Relaxed structures from a DFT study of these cases:
- HfCl4 adsorbed on a full inhibitor layer of butylphosphonic acid (bound by BuPO3H2 → PC4H10O3* + H*; 3.8 per nm²) on bare C54-TiSi2(001)
- the reaction [C4H9O3P]H* + HfCl4 → [C4H9O3P]HfCl3* + HCl at a full inhibitor layer of butylphosphonic acid (bound by BuPO3H2 → PC4H10O3* + H*; 3.8 per nm²) on bare C54-TiSi2(001)
- HfCl4 adsorbed on a full inhibitor layer of butylphosphonic acid (bound by BuPO3H2 → PC4H10O3* + H*; 3.8 per nm²), less one molecule per cell, on bare C54-TiSi2(001)
- the reaction HfCl4 → HfCl3* + Cl* at a full inhibitor layer of butylphosphonic acid (bound by BuPO3H2 → PC4H10O3* + H*; 3.8 per nm²), less one molecule per cell, on bare C54-TiSi2(001)

They can include metastable forms and reference structures, such as a clean host or a free molecule. Learned potentials proposed many of the starting structures, and made any amorphous part.

A slab (C20Cl4H55HfO15P5Si64Ti32), relaxed in r2SCAN+rVV10 with the first 48 atoms held:
196
Lattice="12.5473 0 0 -1.763 12.492 0 0 0 27.5" pbc="T T F"
Si 4.962 0.254 6
Ti 2.242 0.781 6
Si 12.07 1.307 6
Si 9.447 1.816 6
Ti 6.727 2.342 6
Si 4.008 2.869 6
Si 1.384 3.377 6
Ti 11.212 3.904 6
Si 8.493 4.43 6
Si 5.869 4.939 6
Ti 3.15 5.465 6
Si 0.43 5.992 6
Si 10.354 6.5 6
Ti 7.634 7.027 6
Si 4.915 7.553 6
Si 2.292 8.062 6
Ti -0.428 8.588 6
Si 9.4 9.115 6
Si 6.776 9.623 6
Ti 4.057 10.15 6
Si 1.338 10.676 6
Si -1.286 11.184 6
Ti 8.542 11.711 6
Si 5.822 12.238 6
Ti 0 0 8.127
Si 9.828 0.527 8.127
Si 7.204 1.035 8.127
Ti 4.485 1.562 8.127
Si 1.765 2.088 8.127
Si 11.689 2.596 8.127
Ti 8.97 3.123 8.127
Si 6.25 3.65 8.127
Si 3.627 4.158 8.127
Ti 0.907 4.684 8.127
Si 10.735 5.211 8.127
Si 8.112 5.719 8.127
Ti 5.392 6.246 8.127
Si 2.673 6.773 8.127
Si 0.049 7.281 8.127
Ti 9.877 7.808 8.127
Si 7.158 8.334 8.127
Si 4.534 8.842 8.127
Ti 1.815 9.369 8.127
Si -0.905 9.896 8.127
Si 9.019 10.404 8.127
Ti 6.299 10.931 8.127
Si 3.58 11.457 8.127
Si 0.956 11.965 8.127
Si 8.175 2.006 10.218
Si 5.255 2.697 10.243
Ti 2.679 3.123 10.226
Si 9.866 4.246 10.217
Ti 8.066 9.381 10.215
Si 9.916 11.363 10.218
Si 3.57 0.55 10.331
Si 0.903 1.039 10.278
Ti 10.755 1.554 10.334
Si -0.008 3.624 10.258
Si 4.465 5.217 10.28
Si 1.831 5.672 10.324
Ti -0.874 6.259 10.262
Si 8.899 6.844 10.274
Si 6.306 7.306 10.286
Ti 3.604 7.792 10.283
Si 0.909 8.264 10.257
Si 10.805 8.856 10.266
Si 5.336 9.903 10.284
Si 2.737 10.393 10.253
Ti 0.055 10.902 10.318
Ti 6.265 0.001 10.361
Ti 7.177 4.669 10.433
Si 7.245 11.919 10.351
Si 6.699 2.193 12.036
H 3.939 12.23 12.126
Si 9.566 12.484 12.24
Si 2.873 1.829 12.34
Si 10.223 3.137 12.254
Si -0.367 4.84 12.284
Si 4.057 6.388 12.338
Si 3.125 9.229 12.322
Si 0.589 9.387 12.344
Si 2.124 4.263 12.428
Ti 9.575 5.638 12.402
Si 6.631 6.212 12.408
Si 11.222 7.592 12.374
Si 8.541 8.149 12.376
Si 7.754 10.551 12.444
Si -0.486 12.355 12.373
Ti 4.773 3.9 12.543
Ti 5.803 8.695 12.549
Si 5.361 11.249 12.459
Ti 2.129 11.617 12.455
Ti 0.275 2.288 12.564
Ti 1.396 6.933 12.557
Ti 10.386 10.088 12.586
Ti 8.845 0.842 12.676
Si 8.042 3.886 13.12
H 4.034 2.096 13.303
H 10.708 6.645 13.626
H 5.608 12.284 13.632
H 8.864 5.169 13.968
O 2.47 12.007 14.302
O 9.724 1.1 14.433
O 12.052 2.216 14.43
O 1.403 6.736 14.524
O 10.706 9.914 14.478
O 5.004 3.781 14.573
O 7.517 3.585 14.731
Cl 5.245 8.826 14.952
H 0.385 4.04 15.112
H 3.356 4.771 15.084
P 10.906 1.601 15.285
P 6.201 3.836 15.512
H 5.789 6.101 15.547
O 0.345 9.478 15.609
P 1.525 5.85 15.74
P -1.014 10.284 15.714
H 10.239 3.791 15.831
O 0.413 4.738 15.793
O -0.74 11.761 15.821
P 2.828 12.108 15.778
H 3.806 1.795 15.905
O 2.942 5.189 15.864
H 1.153 9.925 15.949
H 12.396 0.005 15.96
O 4.331 12.416 16.02
H 8.27 5.941 16.083
O 11.461 0.462 16.152
H 2.533 0.614 16.176
H 6.283 1.794 16.347
C 6.187 5.426 16.315
C 10.275 2.855 16.399
C 3.551 0.886 16.465
O 2.705 10.716 16.468
H 9.239 2.583 16.618
O 6.158 2.735 16.622
Cl 7.089 10.963 16.788
C 7.499 5.987 16.861
H 10.501 8.56 16.911
H 5.416 5.381 17.093
H 7.325 7.05 17.057
C 10.65 9.625 17.124
H 9.655 10.083 17.121
Hf 4.782 10.557 17.083
H 1.913 7.645 17.174
C 1.317 6.731 17.259
H 0.265 7.031 17.299
H 12.144 2.784 17.506
C 11.085 2.988 17.697
H 2.952 3.146 17.787
H 8.228 4.264 17.939
H 10.022 6.057 17.946
C 3.651 1.124 17.969
H 11.039 4.024 18.043
C 7.995 5.316 18.133
Cl 4.452 8.415 18.101
H 1.693 1.984 18.16
H 4.678 1.36 18.255
H -0.792 11.943 18.305
H 10.545 1.036 18.419
C 2.729 2.261 18.394
H 2.818 5.735 18.42
H -0.153 9.507 18.409
H 3.385 0.208 18.507
H 1.246 4.949 18.491
C 1.745 5.925 18.492
C -1.201 9.83 18.473
C 9.22 6.028 18.689
C 10.578 2.061 18.797
H 7.194 5.32 18.879
H 9.544 2.332 19.042
H 8.98 7.06 18.956
C -1.264 11.256 19.013
H 10.234 11.562 19.082
Cl 4.6 11.652 19.15
H 10.872 9.166 19.202
H -0.653 7.09 19.358
H 9.609 5.531 19.58
H 1.81 7.683 19.73
H -0.075 1.839 19.821
C 1.436 6.656 19.797
C 2.863 2.598 19.872
C 11.443 2.13 20.046
H 3.873 2.945 20.101
C -0.045 6.644 20.147
H 2.163 3.381 20.172
H -0.398 5.619 20.291
H 0.467 11.102 20.314
C -0.593 11.365 20.375
H 2.668 1.722 20.494
H 11.47 3.145 20.454
H 2.001 6.179 20.602
H 11.073 1.467 20.829
H -0.664 12.377 20.776
H -0.245 7.201 21.063
H -1.059 10.69 21.097

A slab (C20H55O15P5Si64Ti32), relaxed in r2SCAN+rVV10 with the first 48 atoms held:
191
Lattice="12.5473 0 0 -1.763 12.492 0 0 0 30" pbc="T T F"
Si 4.962 0.254 6
Ti 2.242 0.781 6
Si 12.07 1.307 6
Si 9.447 1.816 6
Ti 6.727 2.342 6
Si 4.008 2.869 6
Si 1.384 3.377 6
Ti 11.212 3.904 6
Si 8.493 4.43 6
Si 5.869 4.939 6
Ti 3.15 5.465 6
Si 0.43 5.992 6
Si 10.354 6.5 6
Ti 7.634 7.027 6
Si 4.915 7.553 6
Si 2.292 8.062 6
Ti -0.428 8.588 6
Si 9.4 9.115 6
Si 6.776 9.623 6
Ti 4.057 10.15 6
Si 1.338 10.676 6
Si -1.286 11.184 6
Ti 8.542 11.711 6
Si 5.822 12.238 6
Ti 0 0 8.127
Si 9.828 0.527 8.127
Si 7.204 1.035 8.127
Ti 4.485 1.562 8.127
Si 1.765 2.088 8.127
Si 11.689 2.596 8.127
Ti 8.97 3.123 8.127
Si 6.25 3.65 8.127
Si 3.627 4.158 8.127
Ti 0.907 4.684 8.127
Si 10.735 5.211 8.127
Si 8.112 5.719 8.127
Ti 5.392 6.246 8.127
Si 2.673 6.773 8.127
Si 0.049 7.281 8.127
Ti 9.877 7.808 8.127
Si 7.158 8.334 8.127
Si 4.534 8.842 8.127
Ti 1.815 9.369 8.127
Si -0.905 9.896 8.127
Si 9.019 10.404 8.127
Ti 6.299 10.931 8.127
Si 3.58 11.457 8.127
Si 0.956 11.965 8.127
Si 8.16 2.008 10.218
Si 5.248 2.724 10.249
Ti 2.681 3.128 10.233
Si 9.863 4.246 10.221
Si 6.311 7.296 10.25
Ti 3.612 7.787 10.238
Ti 8.065 9.379 10.214
Si 9.924 11.363 10.216
Si 0.903 1.041 10.277
Ti 10.747 1.556 10.332
Si -0.006 3.617 10.258
Si 4.434 5.25 10.31
Si 1.842 5.674 10.318
Ti -0.877 6.258 10.263
Si 8.913 6.837 10.274
Si 0.901 8.259 10.264
Si 10.814 8.858 10.267
Si 5.323 9.923 10.254
Si 2.751 10.353 10.303
Ti 0.065 10.895 10.326
Si 7.251 11.92 10.349
Si 3.574 0.549 10.354
Ti 7.177 4.665 10.427
Ti 4.496 12.487 10.383
Si 6.683 2.218 12.045
H 3.947 12.137 12.149
Si 9.551 12.484 12.233
Si 10.195 3.133 12.26
Si -0.386 4.82 12.278
Si 2.872 1.844 12.368
Si 2.106 4.269 12.428
Ti 9.58 5.636 12.411
Si 6.644 6.225 12.376
Si 4.068 6.548 12.39
Si 11.224 7.602 12.377
Si 8.547 8.138 12.379
Ti 5.834 8.667 12.362
Si 3.152 9.076 12.412
Si 0.621 9.373 12.367
Si 7.768 10.533 12.445
Si -0.492 12.358 12.365
Si 5.4 11.221 12.493
Ti 2.107 11.604 12.493
Ti 0.252 2.274 12.58
Ti 4.745 3.957 12.596
Ti 1.395 6.914 12.568
Ti 10.391 10.099 12.593
Ti 8.832 0.837 12.686
Si 8.02 3.915 13.157
H 4.012 2.155 13.355
H 10.721 6.644 13.629
H 5.615 12.266 13.655
H 8.834 5.214 13.986
O 2.406 12.041 14.329
O 9.658 1.103 14.408
O 12.009 2.14 14.379
O 1.308 6.704 14.517
O 10.702 9.974 14.46
O 5.007 4.05 14.579
O 7.48 3.559 14.708
H 0.706 4.042 15.005
P 10.866 1.555 15.288
H 3.644 5.024 15.266
H 6.552 6.13 15.539
P 6.187 3.822 15.573
H 10.294 3.816 15.674
O 0.364 9.602 15.693
P -0.988 10.261 15.717
H 3.729 2.057 15.845
O 0.798 4.566 15.822
P 1.628 5.902 15.752
O -0.793 11.801 15.832
P 2.573 12.287 15.831
O 3.151 5.59 15.91
H -1.703 12.322 15.94
H 2.312 1.005 16.015
O 11.367 0.43 16.14
O 5.806 0.151 16.18
H 1.467 10.414 16.204
H 5.961 1.15 16.289
C 10.272 2.918 16.3
C 3.333 1.175 16.357
C 6.436 5.415 16.363
O 6.001 2.698 16.531
H 9.221 2.72 16.53
O 2.246 10.99 16.601
H 8.532 5.184 16.851
H 5.498 5.67 16.866
H 10.347 8.636 16.892
H 9.589 10.22 17.025
H 0.109 6.973 17.12
C 10.548 9.695 17.092
C 1.182 6.781 17.22
H 1.665 7.761 17.153
C 7.611 5.524 17.338
H -0.403 2.89 17.392
C 11.087 3.091 17.588
H 7.759 6.587 17.559
H 3.215 3.495 17.804
C 3.402 1.361 17.875
H 11.038 4.139 17.907
H 1.69 2.653 18.013
H 4.447 1.371 18.199
H 10.567 1.156 18.341
C 2.741 2.655 18.326
H -0.957 11.999 18.295
H 2.924 0.508 18.367
H -0.311 9.548 18.432
H 7.376 3.696 18.455
H 1.131 5.037 18.495
C 1.523 6.058 18.524
C -1.355 9.883 18.469
C 7.405 4.771 18.649
H 2.61 5.974 18.604
C 10.601 2.183 18.712
H 9.574 2.458 18.976
H 11.461 6.951 19.002
C -1.412 11.309 19.01
H 6.42 5.029 19.057
H 10.087 11.615 19.099
H 10.688 9.224 19.183
H 9.477 4.87 19.278
H -0.03 1.956 19.69
C 8.485 5.102 19.67
C 0.958 6.781 19.747
H 1.219 7.843 19.693
C 2.844 2.852 19.831
C 11.496 2.257 19.94
H 8.474 6.165 19.923
C -0.548 6.612 19.891
H 11.745 5.561 20.046
H 3.89 2.92 20.141
H 2.337 3.761 20.16
H 11.542 3.273 20.342
H 0.347 11.179 20.27
H 2.397 2.012 20.368
C -0.715 11.423 20.359
H 8.354 4.536 20.593
H 1.449 6.39 20.643
H 11.142 1.602 20.738
H -0.935 7.179 20.739
H -0.793 12.431 20.768
H -1.152 10.735 21.088

A slab (C20H55O15P5Si64Ti32), relaxed in r2SCAN+rVV10 with the first 48 atoms held:
191
Lattice="12.5473 0 0 -1.763 12.492 0 0 0 30" pbc="T T F"
Si 4.962 0.254 6
Ti 2.242 0.781 6
Si 12.07 1.307 6
Si 9.447 1.816 6
Ti 6.727 2.342 6
Si 4.008 2.869 6
Si 1.384 3.377 6
Ti 11.212 3.904 6
Si 8.493 4.43 6
Si 5.869 4.939 6
Ti 3.15 5.465 6
Si 0.43 5.992 6
Si 10.354 6.5 6
Ti 7.634 7.027 6
Si 4.915 7.553 6
Si 2.292 8.062 6
Ti -0.428 8.588 6
Si 9.4 9.115 6
Si 6.776 9.623 6
Ti 4.057 10.15 6
Si 1.338 10.676 6
Si -1.286 11.184 6
Ti 8.542 11.711 6
Si 5.822 12.238 6
Ti 0 0 8.127
Si 9.828 0.527 8.127
Si 7.204 1.035 8.127
Ti 4.485 1.562 8.127
Si 1.765 2.088 8.127
Si 11.689 2.596 8.127
Ti 8.97 3.123 8.127
Si 6.25 3.65 8.127
Si 3.627 4.158 8.127
Ti 0.907 4.684 8.127
Si 10.735 5.211 8.127
Si 8.112 5.719 8.127
Ti 5.392 6.246 8.127
Si 2.673 6.773 8.127
Si 0.049 7.281 8.127
Ti 9.877 7.808 8.127
Si 7.158 8.334 8.127
Si 4.534 8.842 8.127
Ti 1.815 9.369 8.127
Si -0.905 9.896 8.127
Si 9.019 10.404 8.127
Ti 6.299 10.931 8.127
Si 3.58 11.457 8.127
Si 0.956 11.965 8.127
Si 8.16 2.01 10.228
Ti 2.685 3.129 10.233
Si 9.867 4.239 10.229
Si 6.314 7.298 10.249
Ti 3.614 7.783 10.226
Ti 8.067 9.38 10.213
Si 9.921 11.367 10.206
Si 3.572 0.55 10.35
Si 0.899 1.048 10.278
Ti 10.745 1.562 10.324
Si 5.255 2.714 10.25
Si -0.005 3.616 10.272
Si 4.433 5.251 10.303
Si 1.836 5.676 10.328
Ti -0.88 6.255 10.275
Si 8.912 6.838 10.277
Si 0.907 8.249 10.272
Si 10.817 8.855 10.264
Si 5.326 9.921 10.253
Si 2.753 10.348 10.293
Ti 0.065 10.892 10.313
Si 7.25 11.925 10.347
Ti 7.177 4.667 10.428
Ti 4.496 12.483 10.389
Si 6.694 2.229 12.061
H 3.952 12.135 12.149
Si 11.319 0.011 12.211
Si 10.176 3.121 12.274
Si -0.382 4.807 12.307
Si -0.477 12.352 12.347
Si 2.883 1.844 12.371
Si 2.094 4.282 12.431
Ti 9.579 5.636 12.412
Si 6.644 6.23 12.377
Si 4.063 6.55 12.379
Si 11.207 7.614 12.388
Si 8.556 8.15 12.385
Ti 5.836 8.666 12.362
Si 3.159 9.054 12.391
Si 0.612 9.381 12.357
Si 7.768 10.543 12.435
Si 5.398 11.213 12.502
Ti 2.115 11.584 12.473
Ti 0.262 2.259 12.607
Ti 4.735 3.957 12.564
Ti 1.391 6.914 12.608
Ti 10.39 10.127 12.566
Ti 8.834 0.82 12.696
Si 7.989 3.951 13.192
H 4.025 2.127 13.361
H 10.704 6.639 13.634
H 5.605 12.254 13.67
H 8.857 5.231 13.995
O 2.485 11.801 14.307
O 12.051 1.974 14.425
O 10.643 10.214 14.442
O 9.681 1.005 14.451
O 4.981 4.094 14.523
O 1.353 6.774 14.573
O 7.44 3.704 14.761
H 3.717 5.21 15.208
P 10.833 1.598 15.302
H 10.159 3.867 15.356
P 6.043 3.458 15.465
H 2.018 0.197 15.813
H 3.333 1.376 15.827
O 5.829 2.028 15.785
P 2.215 6.791 15.822
H 9.751 7.99 15.846
P 2.393 11.701 15.845
O 3.15 5.544 15.939
H 5.716 6.332 15.864
O 3.134 8.041 15.879
P 10.934 10.005 15.937
H 2.706 8.966 16.004
C 10.202 3.067 16.103
O -0.272 9.219 16.099
H 5.802 0.507 16.225
H 0.583 9.763 16.179
C 2.964 0.458 16.3
H 8.722 9.34 16.292
O 2.017 10.306 16.303
O 11.199 0.648 16.439
H 9.167 2.842 16.375
H 7.374 6.137 16.401
C 9.683 8.861 16.509
O 3.783 12.057 16.457
H 10.133 12.31 16.459
C 6.33 5.975 16.698
O -1.561 11.31 16.682
C 6.083 4.484 16.932
H 5.381 8.616 16.948
H -0.51 3.673 17.084
H 0.649 5.708 17.139
H 10.576 5.63 17.236
H 0.472 7.454 17.244
C 10.981 3.517 17.334
C 1.202 6.642 17.281
H 5.107 4.334 17.407
H 7.09 8.578 17.378
H 0.842 1.612 17.515
H 2.187 2.739 17.559
H 6.827 4.055 17.61
C 6.092 8.296 17.711
C 2.748 0.678 17.793
C 10.392 4.796 17.924
C 5.997 6.796 17.941
C 1.781 1.834 18.03
H 9.302 4.693 17.985
C 9.779 8.447 17.978
H 10.961 2.719 18.082
H 9.091 7.609 18.141
H 10.782 8.053 18.18
H 0.581 12.258 18.243
H 3.706 0.886 18.28
H 4.98 6.541 18.257
H 3.236 8.36 18.317
H 2.777 5.901 18.572
C 1.966 6.635 18.612
H 5.876 8.855 18.624
H 8.482 9.991 18.718
H 6.658 6.494 18.763
H 10.182 10.365 18.871
C 2.505 7.996 19.041
H 1.686 8.724 19.034
C 9.455 9.556 18.972
C 10.951 5.108 19.304
H -0.506 5.164 19.28
H 1.278 6.279 19.385
C 1.511 2.091 19.505
H 0.823 2.927 19.645
H 10.574 6.056 19.692
H 1.066 1.212 19.977
H 2.434 2.324 20.042
H 10.683 4.322 20.015
H 3.978 7.238 20.441
C 3.14 7.941 20.423
C 9.433 9.04 20.403
H 8.688 8.249 20.524
H 10.404 8.625 20.686
H 3.521 8.918 20.725
H 9.194 9.834 21.113
H 2.42 7.613 21.177

A slab (C20H55O15P5Si64Ti32), relaxed in r2SCAN+rVV10 with the first 48 atoms held:
191
Lattice="12.5473 0 0 -1.763 12.492 0 0 0 30" pbc="T T F"
Si 4.962 0.254 6
Ti 2.242 0.781 6
Si 12.07 1.307 6
Si 9.447 1.816 6
Ti 6.727 2.342 6
Si 4.008 2.869 6
Si 1.384 3.377 6
Ti 11.212 3.904 6
Si 8.493 4.43 6
Si 5.869 4.939 6
Ti 3.15 5.465 6
Si 0.43 5.992 6
Si 10.354 6.5 6
Ti 7.634 7.027 6
Si 4.915 7.553 6
Si 2.292 8.062 6
Ti -0.428 8.588 6
Si 9.4 9.115 6
Si 6.776 9.623 6
Ti 4.057 10.15 6
Si 1.338 10.676 6
Si -1.286 11.184 6
Ti 8.542 11.711 6
Si 5.822 12.238 6
Ti 0 0 8.127
Si 9.828 0.527 8.127
Si 7.204 1.035 8.127
Ti 4.485 1.562 8.127
Si 1.765 2.088 8.127
Si 11.689 2.596 8.127
Ti 8.97 3.123 8.127
Si 6.25 3.65 8.127
Si 3.627 4.158 8.127
Ti 0.907 4.684 8.127
Si 10.735 5.211 8.127
Si 8.112 5.719 8.127
Ti 5.392 6.246 8.127
Si 2.673 6.773 8.127
Si 0.049 7.281 8.127
Ti 9.877 7.808 8.127
Si 7.158 8.334 8.127
Si 4.534 8.842 8.127
Ti 1.815 9.369 8.127
Si -0.905 9.896 8.127
Si 9.019 10.404 8.127
Ti 6.299 10.931 8.127
Si 3.58 11.457 8.127
Si 0.956 11.965 8.127
Si 8.165 2.007 10.229
Ti 2.685 3.129 10.233
Si 9.867 4.241 10.229
Ti 3.608 7.784 10.229
Ti 8.067 9.38 10.212
Si 9.925 11.366 10.207
Si 3.579 0.543 10.348
Si 0.908 1.039 10.271
Ti 10.753 1.562 10.322
Si 5.255 2.714 10.251
Si -0.007 3.618 10.264
Si 4.435 5.251 10.306
Si 1.839 5.675 10.321
Ti -0.88 6.257 10.276
Si 8.91 6.836 10.279
Si 6.304 7.312 10.254
Si 0.902 8.258 10.269
Si 10.817 8.858 10.264
Si 5.326 9.914 10.274
Si 2.757 10.352 10.292
Ti 0.065 10.892 10.303
Si 7.246 11.93 10.348
Ti 7.179 4.664 10.414
Ti 4.502 12.481 10.393
Si 6.699 2.223 12.058
Si 11.32 0.011 12.211
H 3.951 12.136 12.157
Si 10.171 3.119 12.269
Si -0.384 4.803 12.301
Si -0.478 12.336 12.341
Si 2.885 1.831 12.359
Si 2.096 4.29 12.427
Ti 9.567 5.625 12.418
Si 6.656 6.217 12.355
Si 4.063 6.55 12.384
Si 11.195 7.612 12.386
Si 8.564 8.147 12.375
Ti 5.837 8.66 12.421
Si 3.158 9.064 12.387
Si 0.599 9.396 12.354
Si 7.767 10.565 12.418
Si 5.394 11.214 12.515
Ti 2.117 11.583 12.486
Ti 0.272 2.256 12.575
Ti 4.74 3.948 12.576
Ti 1.386 6.93 12.58
Ti 10.385 10.125 12.578
Ti 8.844 0.821 12.721
Si 7.981 3.932 13.212
H 4.021 2.116 13.353
H 10.696 6.635 13.632
H 5.603 12.248 13.691
H 8.847 5.222 14.007
O 2.469 11.85 14.32
O 12.088 1.9 14.372
O 9.661 1.1 14.492
O 4.981 4.026 14.515
O 1.279 6.85 14.542
O 10.603 10.204 14.467
O 7.446 3.634 14.78
H 5.133 8.639 14.9
H 5.729 6.322 14.981
H 6.915 8.873 14.976
H 3.52 5.352 15.131
P 10.873 1.638 15.294
H 10.075 3.883 15.312
H 7.403 6.375 15.475
P 6.062 3.64 15.563
C 5.993 8.808 15.569
H 1.909 0.345 15.677
H 3.212 1.535 15.655
H 9.738 7.947 15.822
O 3.08 5.682 15.938
C 6.377 6.353 15.863
P 2.032 6.849 15.854
P 2.296 11.867 15.856
H 5.83 9.783 16.033
P 10.867 9.993 15.966
C 10.516 3.216 16.06
O 2.846 8.14 16.106
C 2.838 0.644 16.176
H 2.453 9.084 16.165
O -0.307 9.265 16.157
O 5.835 2.363 16.28
H 11.511 3.622 16.283
H 8.672 9.259 16.3
H 0.499 9.873 16.253
H 5.639 0.773 16.379
O 1.907 10.502 16.386
O 11.195 0.7 16.45
C 9.645 8.799 16.506
O 3.646 12.295 16.51
H 10.077 12.309 16.488
C 6.076 7.664 16.579
C 6.154 5.066 16.658
O 10.867 11.29 16.727
H 0.4 5.587 16.952
H 8.677 2.79 17.117
H 5.122 7.586 17.107
H 5.197 5.098 17.188
C 0.927 6.514 17.205
H 0.191 7.322 17.19
H 0.706 1.929 17.258
H 2.083 3.023 17.286
C 9.677 3.178 17.332
H 9.066 5.239 17.255
H 6.842 7.88 17.332
H 6.932 4.89 17.402
C 2.582 0.965 17.645
C 1.636 2.155 17.788
H 10.136 2.487 18.045
C 9.581 4.568 17.954
C 9.726 8.348 17.965
H 2.148 0.09 18.139
H 3.53 1.188 18.145
H 10.592 4.981 18.062
H 9.039 7.504 18.096
H 10.726 7.954 18.177
H 2.248 5.523 18.598
C 1.609 6.411 18.57
H 2.265 7.276 18.721
H 8.402 9.865 18.717
H 10.096 10.251 18.906
C 9.376 9.433 18.978
C 1.331 2.491 19.24
H 7.892 4.12 19.246
H 0.653 3.343 19.32
C 8.89 4.561 19.309
H -0.105 5.525 19.523
H 0.858 1.645 19.744
H 8.789 5.57 19.716
C 0.59 6.353 19.703
H -0.013 7.267 19.684
H 2.244 2.736 19.789
H 9.46 3.967 20.027
C 9.335 8.888 20.399
H 8.576 8.108 20.5
H 10.297 8.452 20.68
H 1.82 5.263 21.116
C 1.243 6.19 21.067
H 9.103 9.673 21.121
H 1.925 7.018 21.275
H 0.499 6.163 21.864

A slab (C20Cl4H55HfO15P5Si64Ti32), relaxed in r2SCAN+rVV10 with the first 48 atoms held:
196
Lattice="12.5473 0 0 -1.763 12.492 0 0 0 27.5" pbc="T T F"
Si 4.962 0.254 6
Ti 2.242 0.781 6
Si 12.07 1.307 6
Si 9.447 1.816 6
Ti 6.727 2.342 6
Si 4.008 2.869 6
Si 1.384 3.377 6
Ti 11.212 3.904 6
Si 8.493 4.43 6
Si 5.869 4.939 6
Ti 3.15 5.465 6
Si 0.43 5.992 6
Si 10.354 6.5 6
Ti 7.634 7.027 6
Si 4.915 7.553 6
Si 2.292 8.062 6
Ti -0.428 8.588 6
Si 9.4 9.115 6
Si 6.776 9.623 6
Ti 4.057 10.15 6
Si 1.338 10.676 6
Si -1.286 11.184 6
Ti 8.542 11.711 6
Si 5.822 12.238 6
Ti 0 0 8.127
Si 9.828 0.527 8.127
Si 7.204 1.035 8.127
Ti 4.485 1.562 8.127
Si 1.765 2.088 8.127
Si 11.689 2.596 8.127
Ti 8.97 3.123 8.127
Si 6.25 3.65 8.127
Si 3.627 4.158 8.127
Ti 0.907 4.684 8.127
Si 10.735 5.211 8.127
Si 8.112 5.719 8.127
Ti 5.392 6.246 8.127
Si 2.673 6.773 8.127
Si 0.049 7.281 8.127
Ti 9.877 7.808 8.127
Si 7.158 8.334 8.127
Si 4.534 8.842 8.127
Ti 1.815 9.369 8.127
Si -0.905 9.896 8.127
Si 9.019 10.404 8.127
Ti 6.299 10.931 8.127
Si 3.58 11.457 8.127
Si 0.956 11.965 8.127
Si 8.159 2.039 10.224
Si 5.249 2.713 10.216
Ti 2.678 3.119 10.225
Si 9.846 4.27 10.234
Ti -0.864 6.253 10.24
Ti 8.071 9.372 10.239
Si 9.897 11.384 10.231
Si 3.56 0.548 10.333
Si 0.898 1.054 10.279
Ti 10.752 1.559 10.319
Si -0.007 3.644 10.266
Si 4.453 5.201 10.258
Si 1.847 5.666 10.301
Si 8.945 6.791 10.318
Si 6.339 7.259 10.291
Ti 3.621 7.778 10.294
Si 0.911 8.292 10.254
Si 10.78 8.861 10.287
Si 5.336 9.914 10.259
Si 2.722 10.406 10.253
Ti 0.04 10.918 10.314
Si 7.247 11.925 10.339
Ti 4.502 12.488 10.356
Ti 7.171 4.662 10.465
Si 6.566 2.017 12.019
H 3.935 12.21 12.128
Si 11.316 0.029 12.243
Si 10.296 3.15 12.233
Si -0.288 4.903 12.294
Si 4.263 6.388 12.305
Si 11.45 7.656 12.299
Si 3.154 9.246 12.307
Si 2.884 1.837 12.36
Si 2.169 4.325 12.408
Si 8.431 8.099 12.386
Si 0.612 9.437 12.358
Si -0.512 12.374 12.375
Ti 1.497 6.967 12.518
Ti 5.821 8.662 12.454
Si 7.735 10.534 12.454
Si 5.357 11.232 12.463
Ti 2.116 11.619 12.486
Ti 0.291 2.336 12.58
Ti 4.796 3.883 12.564
Ti 9.684 5.61 12.578
Si 6.763 6.12 12.612
Ti 10.286 10.085 12.57
Ti 8.849 0.857 12.688
Si 8.001 3.62 12.922
H 4.02 2.11 13.362
H 10.777 7.06 13.526
H 5.616 12.261 13.64
H 6.918 5.899 14.082
O 2.376 11.888 14.325
O 9.739 1.17 14.432
O 12.03 2.288 14.396
O 1.792 6.985 14.436
O 5.143 3.939 14.507
O 7.628 3.509 14.551
O 10.191 9.7 14.728
Cl 9.883 5.469 14.89
Cl 5.695 8.433 14.901
Hf 8.095 9.206 14.91
P 10.951 1.617 15.274
H 3.823 5.212 15.31
O -0.771 11.59 15.256
P 6.298 3.395 15.407
O -0.018 9.204 15.534
H 10.681 12.476 15.617
P -1.203 10.214 15.675
H 0.865 9.671 15.774
P 2.57 11.695 15.848
O 6.099 2.007 15.899
P 2.185 6.655 15.86
O 11.615 0.439 16.025
H 3.633 1.41 15.986
O 3.131 5.412 15.972
Cl 7.379 11.108 16.037
H 6.095 0.379 16.066
H 9.88 3.524 16.172
H 0.386 5.253 16.235
O 4.077 11.912 16.197
H 6.295 5.571 16.334
O 2.159 10.3 16.28
H 2.343 0.305 16.438
H 2.695 8.794 16.375
O 2.938 7.827 16.534
C 3.397 0.533 16.599
C 10.381 2.657 16.6
H -0.02 6.919 16.598
C 6.545 4.582 16.73
Cl 8.462 7.724 16.726
C 0.738 6.147 16.763
H 7.622 4.607 16.926
H 8.503 1.719 17.061
H 11.289 3.011 17.101
C 10.767 10.143 17.363
H 9.809 10.667 17.424
C 9.45 1.921 17.571
H 10.574 9.092 17.592
H 9.874 0.95 17.843
H 4.709 4.153 17.792
H 5.578 7.08 17.832
H 2.848 2.808 17.863
C 5.778 4.261 18.011
C 3.693 0.845 18.062
H -0.66 11.812 18.143
H 4.74 1.149 18.163
H 0.222 10.295 18.185
C 0.947 5.879 18.258
C -0.768 10.741 18.341
H 6.118 3.29 18.381
H 1.861 5.293 18.414
H 1.742 1.627 18.529
C 2.785 1.966 18.563
H 8.867 3.739 18.582
H 0.121 5.25 18.605
H 4.164 6.468 18.684
H 1.796 12.445 18.684
C 9.197 2.728 18.845
C 5.241 6.636 18.771
H 1.798 7.797 18.764
H 0.056 7.703 18.943
C 5.966 5.333 19.084
C 0.987 7.147 19.104
H 7.037 5.526 19.214
H 11.256 3.304 19.281
H 8.366 2.267 19.388
H 5.402 7.378 19.554
C 10.411 2.808 19.764
C -1.197 10.534 19.789
H 10.359 10.977 19.937
C 3.137 2.434 19.967
H 4.156 2.826 20.001
H 5.606 4.941 20.041
H -1.311 9.461 19.982
H 10.74 1.808 20.058
H 2.464 3.224 20.308
C 1.159 6.84 20.585
H 0.788 10.693 20.648
H -0.106 12.213 20.613
H 3.078 1.613 20.686
H 10.184 3.366 20.673
H 2.103 6.32 20.767
C -0.204 11.137 20.772
H 0.352 6.199 20.95
H 1.16 7.751 21.185
H -0.514 10.98 21.807
